Relaxed surfaces of GeCd2O4 (Cmcm)

Miller indices refer to the conventional cell with roughly a = 5.9 Å, b = 9.2 Å, c = 6.9 Å. A slab's termination, or an adsorbate's site, needn't be the most stable one. Unless it was free, the lattice is the bulk crystal's, which may come from another functional.

A (010) slab (12 Cd, 6 Ge and 24 O atoms), relaxed in r2SCAN:
42
Lattice="5.9181 0 0 0 6.7371 0 0 0 28.6413" pbc="T T F"
O 0 0.255 7.262
O 0 3.113 7.262
Cd 0 5.053 7.846
Ge 0 1.684 8.202
O 1.394 1.684 9.388
O 4.524 1.684 9.388
Cd 2.959 0.056 9.711
Cd 2.959 3.312 9.711
O 1.423 5.053 9.855
O 4.495 5.053 9.855
Ge 0 5.053 10.953
Cd 0 1.684 11.224
O 2.959 0.29 11.928
O 2.959 3.078 11.928
O 0 3.666 12.021
O 0 6.44 12.021
Cd 2.959 5.053 12.69
Ge 2.959 1.684 12.963
O 1.578 1.684 14.083
O 4.34 1.684 14.083
Cd 0 0 14.321
Cd 0 3.369 14.321
O 1.578 5.053 14.559
O 4.34 5.053 14.559
Ge 2.959 5.053 15.678
Cd 2.959 1.684 15.951
O 0 0.298 16.62
O 0 3.071 16.62
O 2.959 3.659 16.713
O 2.959 6.447 16.713
Cd 0 5.053 17.417
Ge 0 1.684 17.688
O 1.423 1.684 18.786
O 4.495 1.684 18.786
Cd 2.959 3.425 18.931
Cd 2.959 6.681 18.931
O 1.394 5.053 19.253
O 4.524 5.053 19.253
Ge 0 5.053 20.439
Cd 0 1.684 20.795
O 0 3.624 21.379
O 0 6.482 21.379

A (112) slab (16 Cd, 8 Ge and 32 O atoms), relaxed in r2SCAN:
56
Lattice="5.5444 0 0 -0.7727 12.0656 0 0 0 24.5706" pbc="T T F"
O 4.686 4.03 7.167
O 2.111 6.035 7.248
O 1.93 9.829 7.639
Ge 3.589 5.282 7.825
O 3.884 12.019 7.815
Cd 0.975 7.837 8.003
Cd 0.459 11.413 8.007
Cd 3.898 2.112 8.216
O 4.688 6.545 8.432
Cd 0.799 4.58 8.54
Ge 3.262 10.544 8.578
O 1.84 1.323 8.727
O 4.706 9.545 8.836
O 2.907 4.197 9.067
O 2.456 10.974 10.085
O 5.02 2.127 10.171
Cd 3.84 7.619 10.164
O 1.454 7.752 10.228
Ge 1.153 1.56 10.335
O 0.377 5.044 10.688
Cd 0.693 9.836 10.933
Cd 3.954 3.966 11.064
O 0.86 0.042 11.244
O 2.136 2.598 11.313
Cd 4.161 0.307 11.446
Ge 1.274 6.372 11.372
O 2.989 5.986 11.628
O 4.325 9.02 11.73
O 0.447 6.808 12.84
O 1.782 9.841 12.943
Cd 1.383 3.454 13.125
Ge 3.498 9.456 13.199
O 3.408 1.164 13.257
O 4.684 3.72 13.326
Cd 0.818 11.862 13.506
Cd 4.078 5.992 13.638
O 4.395 10.784 13.883
Ge 4.392 2.202 14.236
O 3.318 8.075 14.342
O 0.524 1.634 14.399
Cd 0.932 8.209 14.407
O 2.316 4.853 14.486
O 1.865 11.631 15.504
O 0.066 6.283 15.734
O 3.704 2.439 15.844
Ge 1.51 5.284 15.992
Cd 3.972 11.247 16.03
O 0.084 9.282 16.138
Cd 1.646 1.65 16.355
Cd 4.313 4.414 16.563
Cd 3.797 7.99 16.568
Ge 1.183 10.545 16.746
O 0.887 3.808 16.756
O 2.842 5.999 16.932
O 2.661 9.792 17.322
O 0.086 11.798 17.403

A (110) slab (12 Cd, 6 Ge and 24 O atoms), relaxed in r2SCAN:
42
Lattice="5.5444 0 0 0 6.7371 0 0 0 29.3943" pbc="T T F"
Cd 3.914 3.185 7.914
O 5.218 1.591 8.235
O 1.851 3.5 8.319
O 2.404 0.724 8.602
O 4.815 4.946 8.818
Ge 1.228 1.961 8.959
Cd 1.497 5.54 9.125
Cd 4.152 1.134 10.269
Ge 4.388 4.729 10.521
O 0.847 1.764 10.698
O 3.558 3.222 10.828
O 3.226 6.003 10.924
O 0.419 5.059 11.255
Cd 1.614 3.37 12.173
Cd 1.563 0.067 12.301
O 5.072 0.387 13.192
O 2.595 1.756 13.424
O 5.266 3.165 13.543
O 2.226 5.057 13.698
Cd 4.558 5.155 13.815
Ge 4.305 1.769 13.929
Ge 2.012 5.137 15.465
Cd 1.759 1.786 15.58
O 4.091 1.689 15.697
O 1.051 6.534 15.851
O 3.722 5.125 15.97
O 1.245 3.756 16.203
Cd 4.754 3.435 17.094
Cd 4.703 0.002 17.221
O 0.354 1.69 18.139
O 3.091 2.634 18.47
O 2.759 6.59 18.566
O 5.47 5.133 18.697
Ge 1.929 1.36 18.874
Cd 2.165 4.503 19.125
Cd 4.82 2.172 20.269
Ge 5.089 5.329 20.435
O 1.502 1.578 20.576
O 3.913 4.093 20.793
O 4.466 0.131 21.075
O 1.099 4.959 21.16
Cd 2.403 6.553 21.48

A (010) slab (20 Cd, 10 Ge and 40 O atoms), relaxed in r2SCAN with the first 26 atoms held:
70
Lattice="5.9181 0 0 0 6.7371 0 0 0 38.0187" pbc="T T F"
O 1.588 5.053 14.59
O 4.33 5.053 14.59
Ge 2.959 5.053 15.726
Cd 2.959 1.684 15.925
O 0 0.282 16.567
O 0 3.087 16.567
O 2.959 3.651 16.763
O 2.959 6.455 16.763
Cd 0 5.053 17.405
Ge 0 1.684 17.604
O 1.371 1.684 18.74
O 4.547 1.684 18.74
Cd 2.959 0 19.009
Cd 2.959 3.369 19.009
O 1.371 5.053 19.278
O 4.547 5.053 19.278
Ge 0 5.053 20.415
Cd 0 1.684 20.614
O 2.959 0.282 21.256
O 2.959 3.087 21.256
O 0 3.651 21.451
O 0 6.455 21.451
Cd 2.959 5.053 22.093
Ge 2.959 1.684 22.292
O 1.588 1.684 23.429
O 4.33 1.684 23.429
O 0 0.256 7.256
O 0 3.112 7.256
Cd 0 5.053 7.834
Ge 0 1.684 8.197
O 1.395 1.684 9.383
O 4.524 1.684 9.383
Cd 2.959 0.053 9.707
Cd 2.959 3.315 9.707
O 1.422 5.053 9.842
O 4.496 5.053 9.842
Ge 0 5.053 10.94
Cd 0 1.684 11.216
O 2.959 0.282 11.923
O 2.959 3.086 11.923
O 0 3.668 12.01
O 0 6.438 12.01
Cd 2.959 5.053 12.724
Ge 2.959 1.684 12.949
O 1.578 1.684 14.067
O 4.34 1.684 14.067
Cd 0 3.377 14.297
Cd 0 6.728 14.297
Cd 0 0.009 23.721
Cd 0 3.36 23.721
O 1.578 5.053 23.952
O 4.34 5.053 23.952
Ge 2.959 5.053 25.07
Cd 2.959 1.684 25.295
O 0 0.299 26.008
O 0 3.069 26.008
O 2.959 3.651 26.095
O 2.959 6.455 26.095
Cd 0 5.053 26.802
Ge 0 1.684 27.078
O 1.422 1.684 28.177
O 4.496 1.684 28.177
Cd 2.959 3.422 28.312
Cd 2.959 6.684 28.312
O 1.395 5.053 28.635
O 4.524 5.053 28.635
Ge 0 5.053 29.822
Cd 0 1.684 30.185
O 0 3.625 30.763
O 0 6.481 30.763
